Relaxed point defects in CaGeO3 (Pnma)

Each is one defect in a periodic cell, named by the atoms that it adds and removes. Nearby atoms may have rearranged, and its site needn't be the most stable one. Unless it was free, the lattice is the bulk crystal's, which may come from another functional.

One interstitial F atom (Ca16FGe16O48, charge +1), loosely relaxed in r2SCAN:
81
Lattice="0 0 10.5217 -5.2855 -7.4486 5.2608 5.2855 -7.4486 5.2608" pbc="T T T"
Ca -0.236 -1.884 2.612
O 1.149 -3.425 3.716
O -1.499 -3.457 4.068
O -0.033 -5.576 4.77
Ca -2.521 -5.5 5.148
Ge -0.012 -3.736 5.213
Ca 2.8 -5.586 5.277
O 0.01 -1.876 5.603
O -3.819 -7.115 6.275
O 1.48 -3.992 6.347
O 1.393 -7.161 6.398
F -1.245 -6.998 6.417
O 4.123 -7.179 6.717
O -1.168 -4.057 6.689
O -2.645 -9.272 7.376
O 2.66 -9.293 7.484
Ca -0.035 -9.397 7.821
Ge -2.91 -7.453 7.781
Ge 2.613 -3.73 7.842
Ge 2.624 -7.446 7.875
Ca 0.145 -5.601 7.864
Ca -0.183 -1.875 7.901
O -2.816 -5.607 8.229
O 2.573 -5.59 8.201
O -1.227 -7.526 8.501
O 1.174 -10.94 9.011
O -4.162 -7.802 9.018
O 1.117 -3.483 8.97
O 1.178 -7.742 9.071
O -1.469 -10.77 9.311
O -1.509 -3.524 9.341
O 3.801 -7.702 9.352
O -1.537 -7.635 9.891
O -0.123 -13.004 10.102
O -0.021 -5.592 10.193
Ge -0.003 -11.139 10.483
Ca -2.909 -9.389 10.501
Ca 2.519 -9.319 10.466
Ge 5.284 -7.448 10.508
Ca 2.861 -5.552 10.508
Ge 0.01 -3.724 10.481
Ca -2.461 -5.528 10.555
Ge 0.144 -7.447 10.652
O 0.05 -1.847 10.814
O 0.181 -9.315 10.929
O 1.473 -11.473 11.63
O -3.741 -7.198 11.59
O 1.627 -7.127 11.647
O 1.525 -3.975 11.603
O -1.189 -11.404 11.946
O 4.201 -7.178 12.015
O -1.132 -3.94 11.977
O -1.018 -7.208 12.148
O -2.617 -9.313 12.789
O 2.748 -9.324 12.765
Ca 0.257 -5.5 13.032
Ca 0.084 -12.957 13.08
Ge 2.62 -11.195 13.097
Ge -2.628 -7.437 13.106
Ge 2.703 -7.433 13.122
Ca -0.222 -9.329 13.18
O -2.713 -5.57 13.402
O 2.644 -5.545 13.493
O 1.128 -10.884 14.25
O -4.169 -7.676 14.223
O 1.18 -7.723 14.193
O -1.511 -10.943 14.594
O -1.53 -7.707 14.629
O 3.753 -7.719 14.634
O -0.036 -13.035 15.395
Ca -2.857 -9.332 15.624
Ge 0.062 -7.421 15.594
Ge -0.001 -11.157 15.729
Ca 2.47 -9.347 15.682
Ge 5.245 -7.427 15.709
O 0.027 -9.254 16.056
O 1.495 -11.368 16.874
O -1.117 -11.397 17.229
Ca 0.192 -13.01 18.327
Ge 2.647 -11.162 18.363
Ge -2.624 -11.121 18.36

One interstitial F atom (Ca16FGe16O48, charge +3), loosely relaxed in r2SCAN:
81
Lattice="0 0 10.5217 -5.2855 -7.4486 5.2608 5.2855 -7.4486 5.2608" pbc="T T T"
Ca -0.195 -1.886 2.62
O 1.153 -3.424 3.745
O -1.482 -3.478 4.107
O -0.028 -5.59 4.87
Ge 0.02 -7.424 5.247
Ge 0.046 -3.744 5.215
Ge 0.029 -0.111 5.249
Ca -2.442 -5.614 5.253
Ca 2.799 -5.588 5.268
O 0.084 -1.895 5.605
O -3.761 -7.202 6.407
O 1.502 -7.148 6.408
O 1.546 -3.988 6.372
O 4.073 -7.346 6.64
O -1.045 -3.99 6.72
O -1.127 -7.193 6.755
O -2.514 -9.376 7.484
O 2.645 -9.322 7.604
Ge -2.478 -3.617 7.743
Ca 0.234 -5.601 7.826
Ge -2.609 -7.594 7.851
Ge 2.635 -7.455 7.874
Ca -0.094 -1.836 7.911
Ca -0.122 -9.297 8.017
F -2.361 -5.59 8.149
O 2.712 -5.577 8.195
O 1.171 -7.654 9.039
O -4.139 -7.646 8.965
O 1.15 -3.495 9.002
O 1.168 -10.968 9.078
O 3.842 -7.677 9.338
O -1.558 -3.465 9.336
O -1.489 -10.935 9.388
O -1.507 -7.717 9.38
O -0.031 -5.584 10.157
O -0.062 -13.047 10.261
Ca 2.489 -9.281 10.402
Ge 0.005 -11.166 10.52
Ca -2.776 -9.345 10.509
Ge 0.022 -7.454 10.517
Ca 2.718 -5.593 10.515
Ge 0.023 -3.73 10.498
Ge 0.01 -0.027 10.465
Ca -2.313 -5.602 10.703
O 0.111 -9.316 10.844
O 0.05 -1.877 10.803
O -3.774 -7.18 11.613
O 1.5 -7.18 11.656
O 1.492 -3.981 11.651
O 1.541 -11.521 11.761
O 4.156 -7.117 11.917
O -1.107 -11.35 12.028
O -1.108 -7.226 12.015
O -1.155 -3.946 11.975
O 2.669 -9.285 12.739
Ca -0.012 -13.172 12.828
O -2.603 -9.303 12.811
Ge -2.629 -11.16 13.139
Ge -2.617 -7.455 13.142
Ge 2.641 -7.42 13.128
Ca 0.17 -5.57 13.099
Ca -0.189 -9.287 13.151
Ge 2.625 -3.753 13.167
O -2.655 -5.599 13.451
O 2.539 -5.598 13.521
O 1.184 -7.781 14.307
O -4.115 -7.675 14.275
O 1.093 -11.172 14.371
O 3.843 -7.712 14.54
O 1.145 -12.588 14.635
O -1.477 -7.725 14.641
O -1.479 -10.837 14.695
O -0.056 -12.919 15.393
Ca -2.866 -9.285 15.702
Ca 2.589 -9.236 15.824
Ge -0.14 -10.993 15.99
O 0.158 -9.256 16.203
O 1.444 -11.449 16.944
O -1.185 -11.549 17.325
Ca 0.196 -13.076 18.427
Ge 2.635 -11.181 18.415

One interstitial F atom (Ca16FGe16O48, atomic moments summing to 0.9 μB), loosely relaxed in r2SCAN:
81
Lattice="0 0 10.5217 -5.2855 -7.4486 5.2608 5.2855 -7.4486 5.2608" pbc="T T T"
Ca -0.164 -1.868 2.689
O 1.133 -3.499 3.742
O -1.501 -3.44 4.132
O -0.064 -5.577 4.906
Ge 0.001 -7.439 5.258
Ca -2.436 -5.592 5.303
Ca 2.814 -5.594 5.279
Ge 0.008 -3.718 5.276
Ge 0.007 -0.016 5.275
O 0.322 -1.867 5.566
O -3.771 -7.188 6.375
O 1.525 -7.192 6.382
O 1.522 -4.029 6.408
O 4.154 -7.2 6.745
O -1.125 -7.213 6.76
O -1.106 -4.123 6.785
O -2.589 -9.316 7.53
O 2.688 -9.315 7.552
Ca -0.214 -9.317 7.884
Ge -2.651 -7.457 7.883
Ge 2.659 -7.442 7.878
Ca 0.221 -5.628 7.857
Ge -2.625 -3.784 7.871
Ca -0.015 -1.868 7.924
O -2.71 -5.608 8.243
O 2.619 -5.6 8.26
O 1.093 -10.946 8.978
O -4.155 -7.682 8.999
O 1.092 -7.685 8.975
O 1.155 -3.487 9.034
O -1.512 -10.935 9.379
O -1.514 -7.696 9.382
O 3.783 -7.742 9.395
O -1.498 -3.433 9.354
O -0.078 -13.049 10.159
Ca 2.238 -9.315 10.193
O -0.077 -5.583 10.159
Ge -0.014 -11.199 10.518
Ca -2.729 -9.316 10.488
Ge -0.014 -7.434 10.518
Ca -2.471 -5.589 10.541
Ge 0.004 -3.729 10.513
Ge 0.004 -0.005 10.512
Ca 2.848 -5.59 10.564
O -0.019 -9.316 10.854
O 0.068 -1.867 10.873
O 1.524 -11.425 11.622
O 1.525 -7.207 11.619
O 1.512 -3.995 11.64
F 3.62 -9.315 11.749
O -3.763 -7.154 11.666
O -1.128 -11.445 12.021
O -1.126 -7.186 12.024
O 4.18 -7.06 12.047
O -1.135 -3.982 12.004
O -2.602 -9.315 12.809
Ca 0.183 -13.054 13.125
O 2.252 -9.316 13.125
Ge 2.66 -7.399 13.131
Ca 0.182 -5.576 13.125
Ge -2.626 -3.739 13.14
Ge 2.633 -3.727 13.144
Ge -2.629 -11.189 13.153
Ca -0.183 -9.317 13.206
Ge -2.629 -7.441 13.152
O -2.667 -5.581 13.521
O 2.574 -5.575 13.504
O 1.113 -11.013 14.286
O -4.133 -7.695 14.291
O 1.109 -7.618 14.281
O 3.785 -7.749 14.618
O -1.511 -10.914 14.654
O -1.513 -7.716 14.657
O -0.064 -13.054 15.427
Ca -2.819 -9.315 15.744
Ca 2.466 -9.316 15.741
Ge 0.001 -11.193 15.78
O 0.09 -9.316 16.101
O 1.523 -11.441 16.907
O -1.128 -11.419 17.279
Ca 0.219 -13.002 18.379

One interstitial F atom (Ca16FGe16O48, charge +2, atomic moments summing to 0.9 μB), loosely relaxed in r2SCAN:
81
Lattice="0 0 10.5217 -5.2855 -7.4486 5.2608 5.2855 -7.4486 5.2608" pbc="T T T"
Ca -0.265 -1.893 2.614
O 1.153 -3.418 3.712
O -1.498 -3.467 4.06
O -0.036 -5.575 4.788
Ca -2.515 -5.501 5.144
Ge -0.02 -3.738 5.211
Ca 2.79 -5.595 5.286
O -0.011 -1.881 5.6
O -3.838 -7.1 6.247
O 1.384 -7.167 6.407
O 1.47 -3.988 6.353
F -1.252 -7.016 6.455
O 4.122 -7.188 6.72
O -1.179 -4.057 6.687
O -2.573 -9.242 7.38
O 2.641 -9.293 7.494
Ge -2.974 -7.464 7.744
Ca -0.003 -9.396 7.802
Ca 0.172 -5.569 7.845
Ge 2.615 -3.728 7.844
Ge 2.627 -7.443 7.875
Ca -0.179 -1.874 7.902
O -2.791 -5.632 8.216
O 2.581 -5.588 8.197
O -1.292 -7.471 8.562
O 1.175 -10.939 9.017
O -4.163 -7.823 9.019
O 1.118 -3.497 8.975
O 1.156 -7.732 9.062
O -1.464 -10.737 9.303
O -1.51 -3.537 9.339
O 3.791 -7.695 9.358
O -1.479 -7.746 9.865
O -0.139 -13.002 10.1
O -0.048 -5.608 10.184
Ge -0.013 -11.147 10.474
Ca -2.946 -9.419 10.531
Ca 2.539 -9.329 10.465
Ge 5.278 -7.452 10.513
Ca 2.884 -5.535 10.509
Ge 0.009 -3.72 10.483
Ca -2.483 -5.516 10.568
Ge 0.204 -7.426 10.671
O 0.058 -1.846 10.815
O 0.176 -9.305 10.93
O 1.465 -11.465 11.637
O -3.723 -7.222 11.569
O 1.53 -3.96 11.606
O 1.661 -7.105 11.651
O -1.2 -11.391 11.932
O 4.216 -7.179 12.027
O -1.135 -3.94 11.971
O -1.022 -7.202 12.115
O -2.614 -9.312 12.805
O 2.742 -9.318 12.767
Ca 0.254 -5.494 13.048
Ca 0.051 -12.94 13.081
Ge 2.628 -11.178 13.093
Ge -2.632 -7.437 13.104
Ge 2.714 -7.426 13.131
Ca -0.217 -9.332 13.191
O -2.713 -5.572 13.389
O 2.653 -5.538 13.503
O 1.136 -10.913 14.247
O -4.173 -7.67 14.215
O 1.178 -7.708 14.186
O -1.502 -10.952 14.589
O -1.524 -7.694 14.625
O 3.746 -7.724 14.639
O -0.018 -13.043 15.399
Ca -2.852 -9.335 15.605
Ge 0.065 -7.421 15.596
Ge 0 -11.161 15.729
Ca 2.474 -9.351 15.685
Ge 5.231 -7.429 15.698
O 0.035 -9.258 16.04
O 1.492 -11.364 16.877
O -1.113 -11.392 17.229
Ca 0.191 -13.01 18.332
Ge 2.646 -11.165 18.363
Ge -2.615 -11.128 18.367

One interstitial Cl atom (Ca16ClGe16O48, charge -1), loosely relaxed in r2SCAN:
81
Lattice="0 0 10.5217 -5.2855 -7.4486 5.2608 5.2855 -7.4486 5.2608" pbc="T T T"
Ge -2.642 -3.723 2.631
Ca -0.109 -2.088 2.747
O 1.217 -3.577 3.826
O -1.51 -3.461 4.137
O -0.083 -5.567 4.866
Ca 2.611 -5.484 5.223
Ge -0.015 -7.415 5.309
Ca -2.468 -5.555 5.308
Ge -0.021 -3.73 5.279
O 0.062 -1.896 5.595
O 3.417 -7.376 5.999
O -3.532 -7.336 6.105
O 1.399 -3.971 6.489
O 1.232 -7.03 6.595
O -1.174 -4.037 6.748
O -1.186 -7.123 6.787
O -2.565 -9.332 7.496
O 2.729 -9.308 7.556
Ge -2.717 -7.434 7.83
Ge 2.658 -7.421 7.799
Ca 0.127 -5.578 7.943
Ge -2.599 -3.689 7.885
Ge 2.614 -3.702 7.892
Ca -0.073 -1.896 7.858
Ca -0.186 -9.198 7.961
O -2.841 -5.551 8.241
O 2.64 -5.552 8.247
O 1.133 -10.885 8.997
O 1.184 -7.684 9.071
O 1.19 -3.451 9.09
O -3.901 -7.943 9.24
O -1.463 -10.865 9.306
O -1.453 -7.643 9.356
O -1.45 -3.499 9.366
O 3.686 -7.719 9.503
O -0.103 -13.036 10.114
O -0.038 -5.568 10.227
Ca 2.409 -9.311 10.435
Ge -0.019 -11.187 10.455
Ca -2.692 -9.328 10.543
Ge -5.261 -7.465 10.472
Ge 0.009 -7.435 10.509
Ca -2.481 -5.64 10.533
Ca 2.856 -5.645 10.553
Ge 0.012 -3.713 10.554
O 0.016 -9.301 10.855
O 0.045 -1.878 10.933
O 1.45 -11.387 11.646
O -3.783 -7.184 11.691
O 1.477 -7.199 11.71
O 1.52 -4.014 11.678
O -1.297 -11.349 11.849
O 4.158 -7.145 11.92
O -1.141 -7.183 12.025
O -1.112 -4.009 12.058
O 2.708 -9.326 12.704
Cl -0.178 -14.488 12.82
O -2.576 -9.303 12.836
Ge 2.718 -7.471 13.117
Ca 0.238 -5.615 13.099
Ca -0.116 -9.125 13.176
Ge -2.65 -7.426 13.171
Ca 0.084 -12.264 13.303
O -2.714 -5.574 13.536
O 2.678 -5.599 13.456
O 4 -7.885 14.342
O -4.121 -7.739 14.255
O 1.239 -10.711 14.354
O 1.25 -7.654 14.373
O -1.371 -10.878 14.566
O -1.425 -7.724 14.617
O 0.042 -13.002 15.436
Ca -2.807 -9.302 15.703
Ca 2.58 -9.278 15.729
Ge 5.23 -7.446 15.746
Ge 0.057 -11.106 15.863
O 0.091 -9.273 16.207
O 1.562 -11.44 16.912
O -1.116 -11.453 17.241
Ca 0.17 -13.091 18.347
Ge -2.597 -11.169 18.381

One interstitial Cl atom (Ca16ClGe16O48, charge +1), loosely relaxed in r2SCAN:
81
Lattice="0 0 10.5217 -5.2855 -7.4486 5.2608 5.2855 -7.4486 5.2608" pbc="T T T"
Ge 2.628 -3.72 2.644
Ca -0.118 -1.821 2.628
O 1.116 -3.468 3.792
O -1.411 -3.366 3.969
O -0.2 -5.563 4.948
Ca -2.608 -6.128 5.188
Ge 0.008 -7.449 5.262
Ca 2.875 -5.566 5.304
Cl -2.634 -3.717 5.259
Ge 0.062 -3.741 5.357
O -0.001 -1.855 5.633
O 1.482 -7.131 6.376
O 1.58 -3.99 6.37
O -3.902 -7.278 6.542
O 4.092 -7.144 6.679
O -1.176 -7.227 6.758
O -0.903 -3.884 7.043
O 2.688 -9.279 7.495
O -2.611 -9.316 7.564
Ge 2.647 -7.429 7.84
Ca -0.213 -9.251 7.915
Ge -2.639 -7.453 7.946
Ca 0.219 -5.635 7.87
Ge -2.569 -3.735 8.004
Ca -0.15 -1.839 7.976
O 2.616 -5.568 8.224
O -2.68 -5.603 8.29
O 0.912 -10.998 8.745
O 1.182 -7.657 9.027
O -4.085 -7.738 9.108
O 1.18 -3.462 9.06
O 3.908 -7.608 9.246
O -1.57 -10.895 9.417
O -1.475 -7.751 9.409
O -1.533 -3.435 9.491
O 0.011 -13.031 10.152
O -0.075 -5.583 10.155
Ge -0.05 -11.143 10.433
Ca -2.865 -9.318 10.48
Ge -5.251 -7.422 10.521
Ge -0.002 -7.433 10.524
Ca 2.824 -5.486 10.537
Ge -0.008 -3.728 10.533
Ca 2.609 -8.755 10.597
Ca -2.44 -5.612 10.584
O 0.205 -9.319 10.839
O 0.048 -1.859 10.851
O -3.807 -7.192 11.7
O 1.474 -7.089 11.685
O 1.482 -3.975 11.682
O 1.42 -11.52 11.811
O 4.065 -7.192 11.935
O -1.107 -11.417 11.996
O -1.121 -7.211 12.017
O -1.136 -3.983 12.021
O -2.59 -9.314 12.772
O 2.669 -9.299 12.841
Ge -2.62 -11.164 13.143
Ca -0.131 -9.336 13.146
Ge -2.618 -7.474 13.119
Ca 0.128 -13.061 13.16
Ge 2.624 -7.409 13.188
Ca 0.137 -5.547 13.162
O -2.664 -5.584 13.465
O 2.599 -5.569 13.534
O 1.142 -10.9 14.285
O 1.127 -7.671 14.29
O -4.057 -7.693 14.373
O -1.475 -10.909 14.627
O -1.467 -7.793 14.621
O 3.813 -7.693 14.608
O -0.041 -13.024 15.458
Ca 2.444 -9.27 15.723
Ge 0.015 -11.154 15.773
Ca -2.816 -9.397 15.772
Ge 5.258 -7.462 15.787
O 0.08 -9.299 16.15
O 1.538 -11.446 16.816
O -1.173 -11.418 17.248
Ca 0.157 -13.042 18.332
Ge 2.575 -11.147 18.302

One interstitial Cl atom (Ca16ClGe16O48, charge +3), loosely relaxed in r2SCAN:
81
Lattice="0 0 10.5217 -5.2855 -7.4486 5.2608 5.2855 -7.4486 5.2608" pbc="T T T"
Ca -0.078 -1.758 2.584
O 1.182 -3.429 3.729
O -1.372 -3.354 4.008
O -0.136 -5.558 4.88
Ca -2.599 -6.17 5.202
Ge 0.157 -3.731 5.204
Ge 5.244 -7.447 5.26
Ca 2.827 -5.602 5.293
Cl -2.624 -3.723 5.286
O 0.032 -1.887 5.639
O 1.467 -7.147 6.39
O 1.474 -4.029 6.414
O -3.924 -7.291 6.551
O -1.334 -3.988 6.596
O -1.172 -7.195 6.747
O 4.066 -7.154 6.666
O -2.559 -9.308 7.539
O 2.701 -9.298 7.512
Ge 2.629 -7.421 7.846
Ca 0.16 -5.602 7.849
Ca -0.151 -9.287 7.941
Ge -2.622 -7.457 7.937
Ge 2.63 -3.727 7.917
Ca -0.167 -1.797 7.961
O 2.571 -5.575 8.247
O -2.691 -5.578 8.29
O 1.17 -7.673 9.03
O 1.115 -3.461 8.992
O -4.058 -7.73 9.119
O 1.332 -10.891 9.189
O 3.928 -7.587 9.24
O -1.469 -10.869 9.37
O -1.459 -7.736 9.389
O -1.474 -3.433 9.359
O -0.008 -13.002 10.146
O -0.091 -5.578 10.145
Ca -2.809 -9.283 10.486
Ge -5.237 -7.441 10.525
Ge -0.011 -7.426 10.522
Ca 2.851 -5.515 10.547
Ge 0.019 -3.731 10.498
Ge -0.135 -11.153 10.568
Ca 2.584 -8.718 10.563
Ca -2.485 -5.627 10.591
O 0.024 -1.858 10.811
O 0.136 -9.323 10.899
O 1.526 -3.954 11.625
O -3.808 -7.212 11.723
O 1.471 -7.092 11.679
O 1.386 -11.528 11.795
O 4.075 -7.235 11.941
O -1.169 -11.458 12.045
O -1.139 -7.203 12.008
O -1.1 -3.98 11.981
O -2.592 -9.331 12.79
O 2.647 -9.328 12.81
Ge -2.586 -3.715 13.006
Ge -2.609 -7.477 13.123
Ca 0.177 -5.581 13.096
Ca 0.081 -13.126 13.204
Ca -0.169 -9.302 13.203
Ge 2.615 -7.413 13.179
Ge 2.583 -11.165 13.323
O -2.646 -5.556 13.49
O 2.603 -5.559 13.511
O 1.104 -10.887 14.34
O 1.143 -7.68 14.296
O -4.066 -7.656 14.366
O -1.466 -7.792 14.621
O 3.813 -7.676 14.586
O -1.515 -10.935 14.677
O -0.005 -13.025 15.502
Ca 2.482 -9.251 15.733
Ge -0.012 -11.15 15.814
Ca -2.836 -9.375 15.762
Ge 0.013 -7.452 15.783
O 0.082 -9.299 16.166
O 1.484 -11.431 16.951
O -1.108 -11.426 17.312
Ca 0.174 -13.086 18.342
Ge -2.62 -11.159 18.385

One interstitial Cl atom (Ca16ClGe16O48, atomic moments summing to 0.9 μB), loosely relaxed in r2SCAN:
81
Lattice="0 0 10.5217 -5.2855 -7.4486 5.2608 5.2855 -7.4486 5.2608" pbc="T T T"
Ge -2.643 -3.725 2.634
Ca -0.08 -2.167 2.697
O 1.227 -3.587 3.84
O -1.499 -3.471 4.139
O -0.076 -5.573 4.887
Ca 2.648 -5.485 5.207
Ge 0.005 -0.012 5.241
Ge -0.017 -7.422 5.294
Ca -2.456 -5.527 5.303
Ge -0.016 -3.73 5.289
O 0.069 -1.889 5.593
O -3.519 -7.32 6.086
O 3.576 -7.274 6.188
O 1.323 -7.087 6.523
O 1.414 -3.987 6.478
O -1.15 -7.137 6.794
O -1.169 -4.021 6.761
O -2.594 -9.321 7.513
O 2.75 -9.298 7.578
Ge -2.678 -7.423 7.828
Ge 2.59 -7.441 7.916
Ca 0.165 -5.577 7.901
Ge -2.609 -3.687 7.894
Ge 2.617 -3.697 7.882
Ca -0.134 -1.898 7.867
Ca -0.212 -9.244 7.954
O -2.85 -5.557 8.223
O 2.635 -5.567 8.262
O 1.139 -10.886 9.005
O 1.117 -7.698 9.046
O 1.186 -3.443 9.07
O -3.969 -7.884 9.184
O -1.463 -10.882 9.307
O -1.49 -7.654 9.362
O -1.474 -3.476 9.38
O 3.629 -7.677 9.56
O -0.066 -13.045 10.115
O -0.044 -5.567 10.19
Ge -0.017 -11.182 10.462
Ca -2.729 -9.325 10.517
Ca 2.398 -9.328 10.454
Ge -0.013 -7.43 10.514
Ca -2.484 -5.613 10.519
Ge 0.008 -3.716 10.526
Ca 2.856 -5.61 10.584
O 0.002 -9.299 10.849
O 0.046 -1.861 10.897
O 1.448 -11.372 11.656
O -3.765 -7.183 11.657
O 1.478 -7.2 11.689
O 1.494 -3.987 11.688
O -1.288 -11.386 11.848
O -1.134 -7.166 12.017
O 4.184 -7.16 11.978
O -1.12 -4.003 12.044
O 2.708 -9.314 12.723
Cl -0.184 -14.613 12.845
O -2.555 -9.305 12.804
Ge 2.704 -7.462 13.119
Ge -2.635 -7.431 13.142
Ca 0.229 -5.621 13.111
Ca -0.119 -9.142 13.171
Ca 0.08 -12.328 13.293
O 2.668 -5.593 13.438
O -2.711 -5.579 13.527
O -4.126 -7.757 14.197
O 1.23 -10.731 14.352
O 3.934 -7.84 14.439
O 1.243 -7.655 14.361
O -1.376 -10.888 14.55
O -1.434 -7.72 14.608
O 0.027 -13.005 15.449
Ca -2.778 -9.325 15.703
Ge -5.231 -7.449 15.667
Ge 0.055 -11.103 15.845
Ca 2.568 -9.239 15.772
O 0.072 -9.274 16.192
O 1.55 -11.421 16.918
O -1.128 -11.424 17.232
Ca 0.189 -13.047 18.332
Ge -2.6 -11.172 18.383

One interstitial Cl atom (Ca16ClGe16O48, charge +2, atomic moments summing to 0.9 μB), loosely relaxed in r2SCAN:
81
Lattice="0 0 10.5217 -5.2855 -7.4486 5.2608 5.2855 -7.4486 5.2608" pbc="T T T"
Ca -0.098 -1.79 2.609
O 1.137 -3.458 3.76
O -1.407 -3.353 3.993
O -0.181 -5.553 4.927
Ca -2.606 -6.16 5.198
Ge 0.007 -7.449 5.264
Ca 2.857 -5.584 5.302
Cl -2.637 -3.719 5.26
Ge 0.11 -3.732 5.287
O 0.011 -1.863 5.631
O 1.474 -7.14 6.383
O 1.548 -3.999 6.384
O -3.913 -7.293 6.543
O 4.079 -7.152 6.674
O -1.172 -7.215 6.759
O -1.041 -3.92 6.899
O 2.697 -9.291 7.495
O -2.59 -9.313 7.557
Ge 2.64 -7.428 7.845
Ge -2.642 -11.163 7.885
Ca -0.192 -9.261 7.926
Ge -2.633 -7.455 7.941
Ca 0.199 -5.622 7.86
Ge -2.633 -3.725 8.032
Ca -0.174 -1.829 7.962
O 2.598 -5.57 8.229
O -2.69 -5.592 8.289
O 1.049 -10.963 8.888
O 1.179 -7.668 9.027
O 1.134 -3.468 9.013
O -4.072 -7.731 9.112
O 3.92 -7.592 9.243
O -1.539 -10.885 9.403
O -1.466 -7.742 9.403
O -1.516 -3.445 9.447
O -0.003 -13.021 10.156
O -0.075 -5.583 10.151
Ge -0.101 -11.151 10.5
Ca -2.848 -9.298 10.483
Ge -5.241 -7.424 10.523
Ge 0.001 -7.433 10.522
Ca 2.839 -5.499 10.538
Ge 0.006 -3.731 10.517
Ca 2.612 -8.722 10.587
Ca -2.452 -5.623 10.587
O 0.037 -1.861 10.829
O 0.188 -9.329 10.859
O 1.511 -3.964 11.648
O -3.803 -7.199 11.71
O 1.475 -7.089 11.684
O 1.415 -11.53 11.792
O 4.075 -7.211 11.944
O -1.129 -11.426 12.026
O -1.123 -7.217 12.013
O -1.111 -3.987 12.007
O -2.592 -9.321 12.782
O 2.652 -9.31 12.831
Ge -2.612 -7.477 13.121
Ca 0.157 -5.568 13.136
Ca 0.106 -13.094 13.178
Ge -2.635 -11.169 13.163
Ca -0.15 -9.314 13.173
Ge 2.618 -7.407 13.187
O -2.646 -5.573 13.476
O 2.6 -5.562 13.524
O 1.118 -10.897 14.299
O 1.13 -7.665 14.294
O -4.068 -7.673 14.363
O -1.469 -7.793 14.625
O 3.81 -7.684 14.598
O -1.504 -10.92 14.66
O -0.031 -13.022 15.479
Ca 2.458 -9.26 15.719
Ge 0.001 -11.152 15.789
Ca -2.833 -9.385 15.769
Ge 5.247 -7.46 15.784
O 0.082 -9.3 16.157
O 1.522 -11.438 16.861
O -1.127 -11.415 17.294
Ca 0.181 -13.054 18.347
Ge 2.64 -11.158 18.275

One interstitial P atom (Ca16Ge16O48P, charge -1), loosely relaxed in r2SCAN:
81
Lattice="0 0 10.5217 -5.2855 -7.4486 5.2608 5.2855 -7.4486 5.2608" pbc="T T T"
Ca -0.256 -1.91 2.649
O 1.14 -3.45 3.727
O -1.54 -3.461 4.121
O 0.002 -5.586 4.826
Ge 0.024 -3.72 5.227
Ca -2.385 -5.586 5.267
Ca 2.845 -5.586 5.275
O 0.045 -1.857 5.602
O -3.798 -7.164 6.269
O 1.56 -7.181 6.352
O 1.559 -3.992 6.354
O -1.062 -7.201 6.674
O -1.064 -3.972 6.672
O 4.174 -7.189 6.75
O -2.55 -9.348 7.45
O 2.667 -9.299 7.509
Ge -2.751 -7.602 7.779
Ca 0.311 -5.587 7.825
Ge 2.611 -11.131 7.91
Ca -0.183 -9.269 7.888
Ge 2.669 -7.45 7.863
Ca -0.182 -1.904 7.888
O 2.645 -5.587 8.212
P -2.256 -5.588 8.468
O 1.096 -10.892 8.964
O -4.234 -7.886 8.965
O 1.153 -7.679 8.993
O 1.154 -3.495 8.995
O -1.535 -10.882 9.391
O 3.758 -7.741 9.37
O -1.454 -7.866 9.456
O -3.456 -5.587 9.474
O -1.453 -3.306 9.453
O -0.114 -13.035 10.083
O 0.073 -5.587 10.295
Ca 2.456 -9.293 10.431
Ge -0.016 -11.171 10.478
Ca -2.879 -9.302 10.471
Ge 0.004 -7.491 10.511
Ca 2.71 -5.585 10.527
Ge 0.004 -3.681 10.51
O 0.137 -9.334 10.901
O 0.137 -1.839 10.9
Ca -2.205 -5.586 11.088
O 1.487 -11.457 11.532
O -3.776 -7.196 11.638
O 1.53 -7.216 11.646
O 1.528 -3.956 11.648
O -1.113 -11.432 12.009
O 4.168 -7.22 12.034
O -1.074 -7.259 12.108
O -1.076 -3.914 12.106
O 2.735 -9.273 12.712
O -2.618 -9.323 12.771
Ge 2.536 -11.021 13.041
Ge -2.616 -11.172 13.124
Ge 2.666 -7.439 13.133
Ca 0.271 -5.586 13.082
Ca 0.129 -13.034 13.158
Ca -0.257 -9.264 13.171
Ge -2.674 -7.49 13.171
O -2.7 -5.587 13.471
O 2.605 -5.587 13.497
O 1.053 -10.738 14.228
O -4.191 -7.729 14.223
O 1.138 -7.722 14.246
O -1.526 -10.881 14.628
O -1.541 -7.712 14.645
O 3.748 -7.739 14.654
O -0.345 -13.035 15.469
Ge 0 -14.883 15.744
Ge 0 -11.188 15.744
Ca -2.829 -9.33 15.691
Ca 2.406 -9.319 15.732
Ge 0.024 -7.453 15.748
Ge 5.269 -7.45 15.738
O 0.045 -9.317 16.123
O 1.508 -11.426 16.902
O -1.12 -11.403 17.292
Ca 0.18 -13.034 18.309
Ge -2.62 -11.183 18.394
